Relaxed crystal structures

Y2FeMoO6 (P21/c), relaxed in r2SCAN+U:
{"group": "P2_1/n", "cell": {"a": 5.361, "b": 5.76, "c": 7.722, "beta": 90.51}, "sites": [["Y", "4e", 0.9809, 0.0724, 0.2496], ["Fe", "2b", 0.5, 0, 0], ["Mo", "2c", 0, 0.5, 0], ["O", "4e", 0.1288, 0.4444, 0.2536], ["O", "4e", 0.6927, 0.3209, 0.0618], ["O", "4e", 0.6733, 0.2994, 0.4372]]}

Y2FeMoO6 (P21/c), relaxed in r2SCAN+U:
{"group": "P2_1/n", "cell": {"a": 5.347, "b": 5.695, "c": 7.771, "beta": 90.09}, "sites": [["Y", "4e", 0.9792, 0.0686, 0.2501], ["Fe", "2b", 0.5, 0, 0], ["Mo", "2c", 0, 0.5, 0], ["O", "4e", 0.1262, 0.4467, 0.2549], ["O", "4e", 0.6828, 0.3002, 0.0658], ["O", "4e", 0.6937, 0.3115, 0.438]]}

Y2VMoO6 (P21/c), relaxed in r2SCAN+U:
{"group": "P2_1/n", "cell": {"a": 5.341, "b": 5.666, "c": 7.824, "beta": 90.35}, "sites": [["Y", "4e", 0.9799, 0.0685, 0.2507], ["V", "2b", 0.5, 0, 0], ["Mo", "2c", 0, 0.5, 0], ["O", "4e", 0.1271, 0.4453, 0.254], ["O", "4e", 0.6812, 0.2965, 0.0648], ["O", "4e", 0.697, 0.3122, 0.4381]]}

Y2VMoO6 (P21/c), relaxed in HSE06:
{"group": "P2_1/n", "cell": {"a": 5.318, "b": 5.712, "c": 7.659, "beta": 89.79}, "sites": [["Y", "4e", 0.9778, 0.0691, 0.2479], ["V", "2b", 0.5, 0, 0], ["Mo", "2c", 0, 0.5, 0], ["O", "4e", 0.1236, 0.4482, 0.2573], ["O", "4e", 0.6842, 0.3, 0.066], ["O", "4e", 0.6942, 0.3107, 0.4422]]}

Y2VMoO6 (R3), relaxed in r2SCAN+U:
{"group": "R3", "cell": {"a": 5.519, "c": 14.06}, "sites": [["Y", "3a", 0, 0, 0.283], ["Y", "3a", 0, 0, 0.7837], ["Mo", "3a", 0, 0, 0.0025], ["V", "3a", 0, 0, 0.5025], ["O", "9b", 0.0678, 0.364, 0.0751], ["O", "9b", 0.6566, 0.9388, 0.5729]]}

Mn2MoO6 (P42/mnm), relaxed in r2SCAN+U:
{"group": "P4_2/mnm", "cell": {"a": 4.555, "c": 8.971}, "sites": [["Mn", "4e", 0, 0, 0.3333], ["Mo", "2a", 0, 0, 0], ["O", "4f", 0.3016, 0.3016, 0], ["O", "8j", 0.3062, 0.3062, 0.331]]}

Y2FeMoO6 (R3), relaxed in r2SCAN+U:
{"group": "R3", "cell": {"a": 5.523, "c": 14.047}, "sites": [["Y", "3a", 0, 0, 0.258], ["Y", "3a", 0, 0, 0.7555], ["Mo", "3a", 0, 0, -0.0249], ["Fe", "3a", 0, 0, 0.478], ["O", "9b", 0.0661, 0.3612, 0.047], ["O", "9b", 0.655, 0.9391, 0.5451]]}

Y2FeMoO6 (P21/c), relaxed in HSE06:
{"group": "P2_1/n", "cell": {"a": 5.342, "b": 5.656, "c": 7.849, "beta": 91.8}, "sites": [["Y", "4e", 0.9729, 0.0669, 0.2566], ["Fe", "2b", 0.5, 0, 0], ["Mo", "2c", 0, 0.5, 0], ["O", "4e", 0.1321, 0.4418, 0.2377], ["O", "4e", 0.6885, 0.3009, 0.0609], ["O", "4e", 0.6795, 0.2897, 0.4257]]}
